Relaxed surfaces of CsRbNi18In16Sb4 (R3m)

Miller indices refer to the conventional cell with roughly a = 5.2 Å, c = 95.6 Å. A slab's termination, or an adsorbate's site, needn't be the most stable one. Unless it was free, the lattice is the bulk crystal's, which may come from another functional.

A (0001) slab (1 Cs, 16 In, 18 Ni, 1 Rb and 4 Sb atoms), relaxed in r2SCAN+rVV10 with the first 33 atoms held:
40
Lattice="5.2385 0 0 -2.6193 4.5367 0 0 0 46.3178" pbc="T T F"
Ni 2.619 0.012 12.463
Ni 1.32 2.262 12.463
Ni 3.919 2.262 12.463
In 0 3.024 14.541
Sb 2.619 1.512 14.554
In 0 0 16.663
Ni -1.309 2.269 16.657
Ni 1.309 2.269 16.657
Ni 0 4.536 16.657
In 2.619 1.512 18.785
Sb 0 3.024 18.775
Ni -1.297 2.276 20.886
Ni 1.297 2.276 20.886
Ni 0 4.522 20.886
In 0 0 20.99
In 2.619 1.512 23.024
In 0 3.024 23.061
In 0 0 25.094
Ni 2.619 0.014 25.199
Ni 1.322 2.261 25.199
Ni 3.917 2.261 25.199
Sb 2.619 1.512 27.309
In 0 3.024 27.3
In 0 0 29.42
Ni 2.619 0.002 29.427
Ni 1.311 2.267 29.427
Ni 3.927 2.267 29.427
In 2.619 1.512 31.547
Sb 0 3.024 31.525
Ni -1.294 2.277 33.621
Ni 1.294 2.277 33.621
Ni 0 4.519 33.621
In 0 0 33.797
Rb 0 0 8.034
In 2.619 1.512 10.25
In 0 3.024 10.285
In 0 0 12.301
In 2.619 1.512 35.793
In 0 3.024 35.838
Cs 0 0 38.288

A (01-12) slab (3 Cs, 48 In, 54 Ni, 3 Rb and 12 Sb atoms), relaxed in r2SCAN+rVV10 with the first 49 atoms held:
120
Lattice="5.2385 0 0 0 32.2836 0 0 0 30.7201" pbc="T T F"
In 0 7.334 12.596
Ni 0 24.652 12.707
In 2.619 24.657 12.707
In 0 11.552 12.992
Ni 0 28.86 13.117
In 2.619 28.966 13.112
In 2.619 0.768 13.497
Ni 0 0.874 13.493
In 0 18.16 13.614
Ni 0 5.082 13.901
In 2.619 5.075 13.902
In 0 22.404 14.014
Ni 0 9.256 14.313
In 2.619 9.432 14.312
Sb 0 26.618 14.41
Ni 1.32 20.263 14.578
Ni 3.919 20.263 14.578
Cs 2.619 13.744 14.718
In 0 30.886 14.812
Ni 1.309 24.44 14.964
Ni 3.929 24.44 14.964
In 2.619 18.001 15.118
In 0 2.823 15.209
Ni 1.297 28.65 15.354
Ni 3.941 28.65 15.354
Sb 2.619 22.274 15.52
Sb 0 7.03 15.605
Ni 1.322 0.66 15.772
Ni 3.917 0.66 15.772
In 2.619 26.487 15.917
In 0 11.325 16.009
Ni 1.311 4.869 16.162
Ni 3.927 4.869 16.162
In 2.619 30.707 16.314
Rb 0 15.797 16.43
Ni 1.294 9.046 16.545
Ni 3.944 9.046 16.545
Sb 2.619 2.69 16.715
In 0 19.891 16.815
Ni 2.619 20.052 16.818
In 2.619 6.909 17.112
In 0 24.232 17.223
Ni 2.619 24.227 17.223
In 2.619 11.127 17.509
Ni 2.619 28.435 17.633
In 0 28.541 17.629
In 0 0.343 18.013
Ni 2.619 0.449 18.009
In 2.619 17.735 18.131
In 0 24.951 8.136
Ni 2.619 25.036 8.348
In 0 29.508 8.628
Ni 2.619 29.377 8.801
Cs 0 13.341 8.915
In 2.619 18.802 9.204
In 2.619 22.706 9.16
In 0 5.354 9.333
Ni 2.619 5.46 9.554
Sb 2.619 27.076 9.685
In 0 9.736 9.811
Ni 2.619 9.747 9.948
Ni 1.316 20.75 10.222
Ni 3.923 20.75 10.222
In 2.619 31.465 10.183
In 2.619 3.126 10.37
In 0 18.451 10.504
Ni 1.331 24.88 10.472
Ni 3.907 24.88 10.472
Sb 2.619 7.488 10.918
Sb 0 22.762 10.941
Ni 1.328 29.093 10.873
Ni 3.911 29.093 10.873
Ni 1.336 1.107 11.349
Ni 3.902 1.107 11.349
In 2.619 11.802 11.396
In 0 26.922 11.354
Ni 1.318 5.282 11.67
Ni 3.921 5.282 11.67
Rb 2.619 16.012 11.711
In 0 31.161 11.75
Sb 0 3.126 12.111
Ni 1.328 9.476 12.081
Ni 3.911 9.476 12.081
Ni 0 20.486 12.331
In 2.619 20.321 12.367
In 0 4.621 18.395
Ni 2.619 4.631 18.382
In 2.619 22.003 18.594
Ni 2.619 8.804 18.806
In 0 8.947 18.773
Ni 1.286 19.859 19.032
Ni 3.953 19.859 19.032
Sb 2.619 26.165 19.042
Ni 1.276 24.046 19.44
Ni 3.963 24.046 19.44
In 2.619 30.439 19.372
Cs 0 13.454 19.478
In 2.619 2.364 19.81
In 0 17.598 19.78
Ni 1.288 28.212 19.79
Ni 3.95 28.212 19.79
Ni 1.275 0.212 20.239
Ni 3.964 0.212 20.239
Sb 2.619 6.453 20.2
Sb 0 21.97 20.243
In 0 26.076 20.477
Ni 1.261 4.376 20.613
Ni 3.978 4.376 20.613
In 2.619 10.799 20.641
Ni 1.322 8.479 20.92
Ni 3.917 8.479 20.92
In 0 30.149 20.964
Ni 0 19.707 21.17
In 2.619 19.774 21.318
Sb 0 2.342 21.51
In 0 6.409 21.656
In 0 10.419 21.911
Rb 2.619 16.404 22.186
Ni 0 0.004 22.301
In 2.619 32.164 22.497

A (01-12) slab (3 Cs, 48 In, 54 Ni, 3 Rb and 12 Sb atoms), relaxed in r2SCAN+rVV10 with the first 43 atoms held:
120
Lattice="5.2385 0 0 0 32.2836 0 0 0 29.8126" pbc="T T F"
In 0 1.193 12.589
Ni 2.619 1.299 12.585
In 2.619 18.585 12.707
In 0 5.5 12.994
Ni 2.619 5.507 12.993
In 2.619 22.829 13.106
Ni 2.619 9.681 13.406
In 0 9.857 13.404
Sb 2.619 27.043 13.503
Ni 1.299 20.688 13.67
Ni 3.939 20.688 13.67
Cs 0 14.169 13.81
In 2.619 31.311 13.904
Ni 1.31 24.865 14.057
Ni 3.928 24.865 14.057
In 0 18.426 14.211
In 2.619 3.248 14.301
Ni 1.322 29.075 14.446
Ni 3.917 29.075 14.446
Sb 0 22.699 14.613
Sb 2.619 7.455 14.697
Ni 1.298 1.085 14.864
Ni 3.941 1.085 14.864
In 0 26.912 15.009
In 2.619 11.75 15.101
Ni 1.308 5.294 15.254
Ni 3.93 5.294 15.254
In 0 31.132 15.406
Rb 2.619 16.222 15.522
Ni 1.325 9.471 15.637
Ni 3.914 9.471 15.637
Sb 0 3.115 15.808
In 2.619 20.316 15.907
Ni 0 20.477 15.911
In 0 7.334 16.205
Ni 0 24.652 16.316
In 2.619 24.657 16.316
In 0 11.552 16.602
Ni 0 28.86 16.726
In 2.619 28.966 16.721
In 2.619 0.768 17.106
Ni 0 0.874 17.102
In 0 18.16 17.223
Cs 2.619 13.734 7.998
In 0 19.275 8.336
In 2.619 5.755 8.424
Ni 0 5.861 8.644
In 0 23.299 8.566
In 2.619 10.142 8.898
Sb 0 27.494 8.892
Ni 0 10.159 9.032
Ni 1.328 21.226 9.299
Ni 3.911 21.226 9.299
In 0 3.523 9.457
In 0 31.74 9.498
In 2.619 18.896 9.592
Ni 1.249 25.347 9.606
Ni 3.989 25.347 9.606
Sb 0 7.9 9.996
Sb 2.619 23.267 10.008
Ni 1.242 29.479 10.02
Ni 3.997 29.479 10.02
Ni 1.291 1.509 10.435
Ni 3.947 1.509 10.435
In 2.619 27.356 10.419
In 0 12.212 10.477
Ni 1.298 5.683 10.757
Ni 3.941 5.683 10.757
Rb 0 16.436 10.806
In 2.619 31.556 10.792
Sb 2.619 3.537 11.206
Ni 1.293 9.891 11.173
Ni 3.945 9.891 11.173
In 0 20.787 11.445
Ni 2.619 20.919 11.42
In 2.619 7.74 11.651
In 0 25.112 11.825
Ni 2.619 25.098 11.828
In 2.619 12.002 12.034
Ni 2.619 29.3 12.2
In 0 29.389 12.249
Ni 0 5.071 17.472
In 2.619 5.063 17.486
In 0 22.419 17.646
Ni 0 9.235 17.896
In 2.619 9.39 17.867
Ni 1.316 20.258 18.131
Ni 3.922 20.258 18.131
Sb 0 26.631 18.068
In 0 30.891 18.434
Cs 2.619 13.87 18.542
Ni 1.314 24.469 18.551
Ni 3.924 24.469 18.551
In 2.619 17.967 18.837
In 0 2.831 18.889
Ni 1.32 28.663 18.962
Ni 3.918 28.663 18.962
Ni 1.339 0.69 19.333
Ni 3.9 0.69 19.333
Sb 0 6.918 19.291
Sb 2.619 22.225 19.256
Ni 1.353 4.85 19.703
Ni 3.886 4.85 19.703
In 0 11.252 19.729
In 2.619 26.454 19.784
Ni 1.298 8.941 20.017
Ni 3.941 8.941 20.017
In 2.619 30.769 20.062
Ni 2.619 20.008 20.291
In 0 20.071 20.417
Sb 2.619 2.834 20.584
Ni 2.619 24.156 20.7
In 2.619 6.872 20.753
In 0 24.267 20.887
In 2.619 10.875 21.01
Ni 2.619 28.537 21.104
Rb 0 16.684 21.264
In 0 28.573 21.257
Ni 2.619 0.568 21.454
In 0 0.425 21.613

A (10-14) slab (3 Cs, 48 In, 54 Ni, 3 Rb and 12 Sb atoms), relaxed in r2SCAN+rVV10 with the first 62 atoms held:
120
Lattice="5.2385 0 0 0 32.7059 0 0 0 31.8156" pbc="T T F"
Ni 0 7.114 12.648
In 2.619 7.107 12.651
Ni 1.31 26.851 12.782
Ni 3.928 26.851 12.782
In 0 13.696 12.95
In 0 29.082 13.132
In 2.619 20.443 13.219
Ni 0 2.957 13.418
In 2.619 2.856 13.452
Ni 1.299 22.73 13.564
Ni 3.939 22.73 13.564
Sb 0 9.456 13.748
Sb 0 24.924 13.915
Ni 1.294 11.654 14.095
Ni 3.944 11.654 14.095
Ni 0 31.428 14.244
In 2.619 31.529 14.21
In 2.619 13.92 14.447
In 0 5.303 14.53
In 0 20.705 14.709
Ni 1.311 7.534 14.88
Ni 3.927 7.534 14.88
Ni 0 27.271 15.012
In 2.619 27.276 15.011
In 2.619 9.757 15.23
In 0 1.138 15.314
Cs 0 16.504 15.499
Ni 1.322 3.38 15.668
Ni 3.917 3.38 15.668
In 2.619 22.991 15.817
Ni 0 23.146 15.776
Sb 2.619 5.592 16.014
Sb 0 29.631 16.106
In 0 12.247 16.3
Ni 2.619 12.078 16.35
Ni 1.297 31.844 16.452
Ni 3.941 31.844 16.452
Rb 2.619 18.949 16.578
In 2.619 1.381 16.807
In 0 25.471 16.889
In 0 7.946 17.11
Ni 2.619 7.953 17.107
Ni 1.309 27.69 17.241
Ni 3.929 27.69 17.241
In 2.619 14.535 17.409
In 2.619 29.921 17.591
In 0 21.282 17.678
In 0 3.695 17.91
Ni 2.619 3.796 17.877
Ni 1.32 23.569 18.023
Ni 3.919 23.569 18.023
Sb 2.619 10.295 18.207
Sb 2.619 25.763 18.373
Ni 1.325 12.493 18.553
Ni 3.914 12.493 18.553
Ni 2.619 32.267 18.702
In 0 32.368 18.669
In 0 14.759 18.905
In 2.619 6.142 18.988
In 2.619 21.544 19.167
Ni 1.308 8.373 19.339
Ni 3.93 8.373 19.339
In 0 6.157 8.169
Ni 2.619 6.305 8.367
In 2.619 12.619 8.616
Sb 2.619 8.647 9.07
In 0 30.806 9.748
In 2.619 4.253 9.772
Ni 1.341 10.738 9.8
Ni 3.897 10.738 9.8
In 0 13.011 9.912
Ni 2.619 30.735 9.953
Ni 1.347 6.642 10.456
Ni 3.892 6.642 10.456
In 0 26.45 10.483
Ni 2.619 26.56 10.647
In 2.619 0.416 10.71
In 0 8.811 10.713
Cs 2.619 15.735 10.938
Rb 0 19.159 10.939
Ni 1.338 2.591 11.291
Ni 3.901 2.591 11.291
In 0 22.501 11.274
Sb 0 4.738 11.468
Ni 2.619 22.212 11.468
Sb 2.619 28.814 11.494
Ni 0 11.207 11.913
In 2.619 11.422 11.902
Ni 1.319 31.04 12.029
Ni 3.919 31.04 12.029
In 2.619 24.594 12.154
In 0 0.565 12.29
In 0 28.138 19.446
Ni 2.619 28.153 19.43
In 2.619 1.995 19.821
In 0 10.516 19.975
Ni 1.275 4.222 20.071
Ni 3.963 4.222 20.071
In 0 23.849 20.215
Ni 2.619 24.033 20.215
Ni 0 12.913 20.619
Sb 0 6.616 20.662
Sb 2.619 30.5 20.676
In 2.619 12.677 20.845
Ni 1.295 32.688 20.831
Ni 3.944 32.688 20.831
Rb 0 19.832 21.173
Cs 2.619 16.221 21.253
In 0 2.168 21.412
In 2.619 26.47 21.399
Ni 1.248 28.611 21.624
Ni 3.99 28.611 21.624
Ni 0 4.607 22.1
In 0 30.849 22.098
In 2.619 22.3 22.242
In 2.619 4.566 22.322
Ni 1.258 24.566 22.306
Ni 3.981 24.566 22.306
Sb 0 26.755 22.964
In 0 22.754 23.609

A (10-14) slab (5 Cs, 80 In, 90 Ni, 5 Rb and 20 Sb atoms), relaxed in r2SCAN+rVV10 with the first 62 atoms held:
200
Lattice="5.2385 0 0 0 32.7059 0 0 0 40.7324" pbc="T T F"
In 0 7.946 17.11
Ni 2.619 7.953 17.107
Ni 1.309 27.69 17.241
Ni 3.929 27.69 17.241
In 2.619 14.535 17.409
In 2.619 29.921 17.591
In 0 21.282 17.678
In 0 3.695 17.91
Ni 2.619 3.796 17.877
Ni 1.32 23.569 18.023
Ni 3.919 23.569 18.023
Sb 2.619 10.295 18.207
Sb 2.619 25.763 18.373
Ni 1.325 12.493 18.553
Ni 3.914 12.493 18.553
Ni 2.619 32.267 18.702
In 0 32.368 18.669
In 0 14.759 18.905
In 2.619 6.142 18.988
In 2.619 21.544 19.167
Ni 1.308 8.373 19.339
Ni 3.93 8.373 19.339
In 0 28.115 19.469
Ni 2.619 28.11 19.471
In 0 10.596 19.689
In 2.619 1.977 19.772
Cs 2.619 17.343 19.958
Ni 1.298 4.219 20.127
Ni 3.941 4.219 20.127
Ni 2.619 23.985 20.234
In 0 23.83 20.276
Sb 0 6.431 20.473
Sb 2.619 30.47 20.565
Ni 0 12.917 20.809
In 2.619 13.086 20.759
Ni 1.322 32.683 20.91
Ni 3.917 32.683 20.91
Rb 0 19.788 21.036
In 0 2.22 21.265
In 2.619 26.31 21.348
Ni 0 8.792 21.565
In 2.619 8.785 21.568
Ni 1.31 28.529 21.699
Ni 3.928 28.529 21.699
In 0 15.374 21.867
In 0 30.76 22.049
In 2.619 22.121 22.136
Ni 0 4.635 22.335
In 2.619 4.534 22.368
Ni 1.299 24.408 22.481
Ni 3.939 24.408 22.481
Sb 0 11.134 22.665
Sb 0 26.602 22.832
Ni 1.294 13.332 23.012
Ni 3.944 13.332 23.012
In 2.619 0.501 23.127
Ni 0 0.401 23.161
In 0 6.982 23.447
In 2.619 15.598 23.364
In 0 22.383 23.626
Ni 1.311 9.212 23.797
Ni 3.927 9.212 23.797
In 0 6.073 8.157
Ni 2.619 6.226 8.357
In 2.619 12.499 8.57
Sb 2.619 8.568 9.052
In 0 30.822 9.745
In 2.619 4.181 9.762
Ni 1.347 10.649 9.803
Ni 3.891 10.649 9.803
In 0 12.909 9.824
Ni 2.619 30.736 9.949
Ni 1.351 6.572 10.446
Ni 3.887 6.572 10.446
In 0 26.446 10.497
Ni 2.619 26.559 10.648
In 2.619 0.407 10.712
In 0 8.727 10.704
Rb 0 19.19 10.693
Cs 2.619 15.647 10.809
Ni 1.36 2.567 11.347
Ni 3.879 2.567 11.347
In 0 22.464 11.343
Sb 0 4.684 11.46
Ni 2.619 22.172 11.519
Sb 2.619 28.813 11.485
Ni 0 11.124 11.898
In 2.619 11.345 11.916
Ni 1.324 31.038 12.031
Ni 3.915 31.038 12.031
In 2.619 24.581 12.129
In 0 0.553 12.296
Ni 0 7.01 12.648
In 2.619 7.03 12.655
In 0 13.582 12.818
Ni 1.324 26.853 12.8
Ni 3.915 26.853 12.8
In 0 29.074 13.085
In 2.619 20.311 13.175
Ni 0 2.941 13.44
In 2.619 2.853 13.541
Ni 1.323 22.751 13.606
Ni 3.915 22.751 13.606
Sb 0 9.38 13.71
Sb 0 24.928 13.871
Ni 1.279 11.605 14.118
Ni 3.959 11.605 14.118
Ni 0 31.432 14.236
In 2.619 31.559 14.222
In 2.619 13.864 14.399
In 0 5.267 14.522
In 0 20.709 14.641
Ni 1.31 7.497 14.88
Ni 3.928 7.497 14.88
Ni 0 27.28 15.009
In 2.619 27.272 15.011
Cs 0 16.586 15.086
In 2.619 9.724 15.232
In 0 1.124 15.309
Ni 1.317 3.369 15.699
Ni 3.922 3.369 15.699
In 2.619 22.993 15.836
Ni 0 23.156 15.785
Sb 2.619 5.581 16.022
Sb 0 29.624 16.087
In 0 12.238 16.308
Ni 2.619 12.072 16.354
Ni 1.294 31.836 16.457
Ni 3.945 31.836 16.457
Rb 2.619 18.905 16.574
In 2.619 1.373 16.813
In 0 25.473 16.875
Ni 0 28.963 23.914
In 2.619 28.97 23.927
In 0 2.829 24.227
In 2.619 11.434 24.17
Cs 0 18.19 24.458
Ni 1.327 5.071 24.575
Ni 3.911 5.071 24.575
In 2.619 24.671 24.73
Ni 0 24.835 24.681
Sb 2.619 7.285 24.969
Sb 0 31.332 25.013
In 0 13.899 25.207
Ni 2.619 13.734 25.279
Ni 1.302 0.839 25.35
Ni 3.937 0.839 25.35
In 2.619 3.086 25.734
In 0 27.187 25.796
In 0 9.628 26.003
Ni 2.619 9.614 26.008
Rb 2.619 20.488 25.963
Ni 1.304 29.413 26.143
Ni 3.935 29.413 26.143
In 2.619 16.188 26.416
In 2.619 31.65 26.517
In 0 23.035 26.63
In 0 5.376 26.799
Ni 2.619 5.496 26.803
Ni 1.336 25.306 26.915
Ni 3.903 25.306 26.915
Sb 2.619 11.926 27.206
Sb 2.619 27.535 27.334
Ni 1.304 14.117 27.438
Ni 3.935 14.117 27.438
In 0 1.355 27.52
Ni 2.619 1.272 27.62
In 0 16.478 27.919
In 2.619 7.852 28.012
Ni 1.266 10.019 28.192
Ni 3.973 10.019 28.192
In 2.619 23.34 28.217
In 0 29.87 28.363
Ni 2.619 29.899 28.357
In 2.619 3.688 28.732
In 0 12.159 28.928
Ni 1.269 5.895 28.986
Ni 3.97 5.895 28.986
In 0 25.599 29.116
Ni 2.619 25.799 29.143
Ni 0 14.559 29.531
Sb 0 8.303 29.613
Sb 2.619 32.219 29.6
Ni 1.277 1.682 29.713
Ni 3.961 1.682 29.713
In 2.619 14.325 29.726
Rb 0 21.566 30.179
In 0 3.856 30.324
In 2.619 28.219 30.345
Cs 2.619 17.792 30.445
Ni 1.242 30.345 30.554
Ni 3.997 30.345 30.554
Ni 0 6.28 31.023
In 0 32.578 31.027
In 2.619 6.22 31.247
In 2.619 24.06 31.229
Ni 1.254 26.311 31.222
Ni 3.984 26.311 31.222
Sb 0 28.491 31.903
In 0 24.515 32.545

A (10-11) slab (3 Cs, 48 In, 54 Ni, 3 Rb and 12 Sb atoms), relaxed in r2SCAN+rVV10 with the first 50 atoms held:
120
Lattice="5.2385 0 0 -2.6193 32.1772 0 0 0 30.5876" pbc="T T F"
In 2.619 19.553 12.521
Cs 2.619 15.282 12.722
In 2.619 10.956 12.925
Ni 0 10.782 12.951
Ni 0 6.591 13.129
In 2.619 6.584 13.131
In 2.619 2.263 13.334
Ni 0 2.367 13.315
Ni 2.619 30.237 13.546
In 0 30.341 13.527
In 0 26.018 13.73
Ni 2.619 26.013 13.731
In 0 21.663 13.935
Ni 2.619 21.822 13.916
Rb 0 17.555 14.129
In 0 13.068 14.34
Sb 0 8.758 14.543
In 0 4.538 14.741
In 0 0.303 14.94
Sb 2.619 28.199 15.142
Ni 1.294 10.887 15.19
Ni 3.944 10.887 15.19
In 2.619 23.97 15.341
Ni 1.311 6.698 15.397
Ni 3.927 6.698 15.397
In 2.619 19.713 15.541
Ni 1.322 2.475 15.602
Ni 3.917 2.475 15.602
Ni -1.322 30.343 15.791
Ni 1.322 30.343 15.791
In 2.619 13.082 15.853
Ni -1.31 26.12 15.996
Ni 1.31 26.12 15.996
In 2.619 8.851 16.052
Ni -1.299 21.93 16.2
Ni 1.299 21.93 16.2
Sb 2.619 4.618 16.251
In 2.619 0.337 16.453
In 0 28.281 16.652
Sb 0 24.054 16.851
In 0 19.766 17.052
Cs 0 15.496 17.253
Ni 2.619 10.995 17.483
In 0 11.169 17.457
In 0 6.798 17.663
Ni 2.619 6.804 17.661
Ni 2.619 2.581 17.847
In 0 2.476 17.866
Ni 0 30.45 18.078
In 2.619 30.554 18.059
Cs 0 13.7 7.007
In 0 10.458 8.434
In 0 6.179 8.565
Ni 2.619 10.599 8.554
Ni 2.619 6.328 8.761
Rb 2.619 17.777 9.041
In 2.619 30.241 9.006
In 2.619 25.794 9.147
Ni 0 30.139 9.197
Ni 0 25.893 9.319
In 2.619 21.436 9.417
Ni 0 21.374 9.58
In 2.619 12.856 9.687
Sb 2.619 8.514 9.85
In 2.619 4.141 9.903
In 2.619 0.216 10.284
In 0 23.707 10.463
Sb 0 28.017 10.45
Ni 1.329 10.663 10.708
Ni 3.91 10.663 10.708
Ni 1.319 6.449 10.891
Ni 3.92 6.449 10.891
In 0 19.382 11.056
Ni 1.337 2.287 11.16
Ni 3.901 2.287 11.16
In 0 12.861 11.258
Ni -1.298 30.152 11.296
Ni 1.298 30.152 11.296
In 0 8.61 11.499
Ni -1.295 25.889 11.484
Ni 1.295 25.889 11.484
Sb 0 4.388 11.636
Ni -1.305 21.721 11.698
Ni 1.305 21.721 11.698
In 0 0.146 11.871
In 2.619 28.057 12.079
Sb 2.619 23.84 12.268
In 2.619 26.246 18.241
Ni 0 26.264 18.234
In 2.619 21.832 18.402
Ni 0 22.057 18.434
In 2.619 13.221 19.008
Sb 2.619 8.879 19.19
In 2.619 4.749 19.362
In 2.619 0.51 19.52
Ni 1.318 10.999 19.636
Ni 3.921 10.999 19.636
Sb 0 28.395 19.795
Ni 1.263 6.868 19.889
Ni 3.976 6.868 19.889
In 0 24.284 19.935
Ni 1.274 2.673 20.085
Ni 3.964 2.673 20.085
In 0 19.944 20.084
Ni -1.325 30.542 20.241
Ni 1.325 30.542 20.241
In 0 13.062 20.419
Ni -1.372 26.379 20.467
Ni 1.372 26.379 20.467
In 0 9.033 20.639
Ni -1.348 22.232 20.569
Ni 1.348 22.232 20.569
Sb 0 4.959 21.042
In 0 0.445 21.133
Rb 2.619 16.422 21.08
In 2.619 28.539 21.238
In 2.619 20.184 21.452
Sb 2.619 24.314 21.477
Ni 0 2.754 22.154
In 2.619 2.662 22.364

A (10-11) slab (5 Cs, 80 In, 90 Ni, 5 Rb and 20 Sb atoms), relaxed in r2SCAN+rVV10 with the first 50 atoms held:
200
Lattice="5.2385 0 0 -2.6193 32.1772 0 0 0 39.651" pbc="T T F"
In 0 19.766 17.052
Cs 0 15.496 17.253
Ni 2.619 10.995 17.483
In 0 11.169 17.457
In 0 6.798 17.663
Ni 2.619 6.804 17.661
Ni 2.619 2.581 17.847
In 0 2.476 17.866
Ni 0 30.45 18.078
In 2.619 30.554 18.059
Ni 0 26.226 18.263
In 2.619 26.231 18.262
Ni 0 22.036 18.448
In 2.619 21.876 18.467
Rb 2.619 17.768 18.66
In 2.619 13.281 18.871
Sb 2.619 8.972 19.074
In 2.619 4.751 19.273
In 2.619 0.517 19.472
Ni 1.325 11.1 19.722
Ni 3.914 11.1 19.722
Sb 0 28.412 19.673
Ni 1.308 6.911 19.929
Ni 3.93 6.911 19.929
In 0 24.184 19.872
Ni 1.298 2.688 20.134
Ni 3.941 2.688 20.134
In 0 19.926 20.073
Ni -1.297 30.556 20.322
Ni 1.297 30.556 20.322
In 0 13.296 20.385
Ni -1.309 26.333 20.528
Ni 1.309 26.333 20.528
In 0 9.064 20.584
Ni -1.32 22.143 20.731
Ni 1.32 22.143 20.731
Sb 0 4.831 20.783
In 0 0.551 20.984
In 2.619 28.494 21.184
Sb 2.619 24.267 21.382
In 2.619 19.979 21.584
Cs 2.619 15.709 21.785
Ni 0 11.208 22.015
In 2.619 11.382 21.989
Ni 0 7.017 22.192
In 2.619 7.011 22.194
In 2.619 2.689 22.398
Ni 0 2.794 22.379
Ni 2.619 30.664 22.61
In 0 30.768 22.59
Cs 0 13.623 6.958
In 0 10.37 8.425
Ni 2.619 10.478 8.519
In 0 6.125 8.556
Ni 2.619 6.27 8.745
Rb 2.619 18.116 8.74
In 2.619 30.26 9.009
In 2.619 25.8 9.142
Ni 0 30.143 9.201
Ni 0 25.893 9.311
In 2.619 21.547 9.434
In 2.619 12.735 9.601
Ni 0 21.377 9.599
In 2.619 4.088 9.893
Sb 2.619 8.443 9.862
In 2.619 0.215 10.287
Sb 0 28.018 10.444
In 0 23.713 10.472
Ni 1.336 10.59 10.707
Ni 3.903 10.59 10.707
Ni 1.321 6.396 10.882
Ni 3.918 6.396 10.882
In 0 19.369 11.068
Ni 1.359 2.267 11.218
Ni 3.879 2.267 11.218
In 0 12.791 11.182
Ni -1.295 30.151 11.302
Ni 1.295 30.151 11.302
In 0 8.552 11.497
Ni -1.294 25.893 11.477
Ni 1.294 25.893 11.477
Sb 0 4.35 11.629
Ni -1.302 21.725 11.722
Ni 1.302 21.725 11.722
In 0 0.141 11.874
In 2.619 28.058 12.067
Cs 2.619 15.399 12.224
Sb 2.619 23.847 12.266
In 2.619 19.552 12.509
Ni 0 10.744 12.94
In 2.619 10.945 12.938
Ni 0 6.529 13.117
In 2.619 6.516 13.129
Ni 0 2.357 13.342
In 2.619 2.256 13.427
Ni 2.619 30.24 13.539
In 0 30.368 13.544
In 0 26.008 13.725
Ni 2.619 26.02 13.725
Ni 2.619 21.842 13.932
In 0 21.669 13.966
Rb 0 17.439 14.148
In 0 13.076 14.227
Sb 0 8.734 14.517
In 0 4.525 14.726
In 0 0.295 14.934
Sb 2.619 28.197 15.118
Ni 1.282 10.892 15.188
Ni 3.956 10.892 15.188
In 2.619 23.98 15.327
Ni 1.31 6.686 15.396
Ni 3.929 6.686 15.396
In 2.619 19.721 15.525
Ni 1.315 2.474 15.631
Ni 3.924 2.474 15.631
In 2.619 13.092 15.786
Ni -1.326 30.338 15.795
Ni 1.326 30.338 15.795
In 2.619 8.85 16.04
Ni -1.31 26.126 15.995
Ni 1.31 26.126 15.995
Ni -1.301 21.936 16.214
Ni 1.301 21.936 16.214
Sb 2.619 4.616 16.258
In 2.619 0.334 16.456
In 0 28.28 16.648
Sb 0 24.061 16.848
In 0 26.449 22.794
Ni 2.619 26.446 22.782
In 0 22.094 22.986
Ni 2.619 22.242 22.968
Rb 0 17.967 23.279
In 0 13.51 23.475
Sb 0 9.183 23.612
In 0 4.96 23.809
In 0 0.725 24.007
Sb 2.619 28.628 24.199
Ni 1.308 11.32 24.251
Ni 3.931 11.32 24.251
In 2.619 24.411 24.397
Ni 1.312 7.111 24.45
Ni 3.927 7.111 24.45
Ni 1.325 2.898 24.658
Ni 3.914 2.898 24.658
In 2.619 20.146 24.666
Ni -1.315 30.765 24.842
Ni 1.315 30.765 24.842
Ni -1.313 26.558 25.05
Ni 1.313 26.558 25.05
In 2.619 9.255 25.141
In 2.619 13.528 25.053
Ni -1.289 22.376 25.232
Ni 1.289 22.376 25.232
Sb 2.619 5.028 25.361
In 2.619 0.762 25.533
In 0 28.714 25.743
Sb 0 24.513 25.964
In 0 20.221 26.206
In 0 11.55 26.479
Ni 2.619 11.367 26.552
In 0 7.193 26.704
Ni 2.619 7.193 26.708
Cs 0 16.281 26.726
In 0 2.877 26.902
Ni 2.619 2.989 26.925
In 2.619 30.96 27.062
Ni 0 30.866 27.151
Ni 0 26.701 27.319
In 2.619 26.676 27.307
In 2.619 22.283 27.447
Ni 0 22.506 27.501
In 2.619 13.632 28.116
Sb 2.619 9.279 28.255
In 2.619 5.158 28.45
In 2.619 0.917 28.592
Ni 1.309 11.403 28.679
Ni 3.929 11.403 28.679
Ni 1.259 7.274 28.941
Ni 3.98 7.274 28.941
Sb 0 28.815 28.876
In 0 24.706 29.034
Ni 1.271 3.075 29.138
Ni 3.967 3.075 29.138
In 0 20.362 29.197
Ni -1.343 30.954 29.277
Ni 1.343 30.954 29.277
In 0 13.452 29.519
Ni -1.376 26.798 29.543
Ni 1.376 26.798 29.543
Ni -1.351 22.644 29.629
Ni 1.351 22.644 29.629
In 0 9.439 29.701
Sb 0 5.374 30.107
In 0 0.854 30.188
In 2.619 28.958 30.314
Rb 2.619 16.669 30.512
In 2.619 20.571 30.486
Sb 2.619 24.725 30.555
Ni 0 3.163 31.205
In 2.619 3.066 31.423
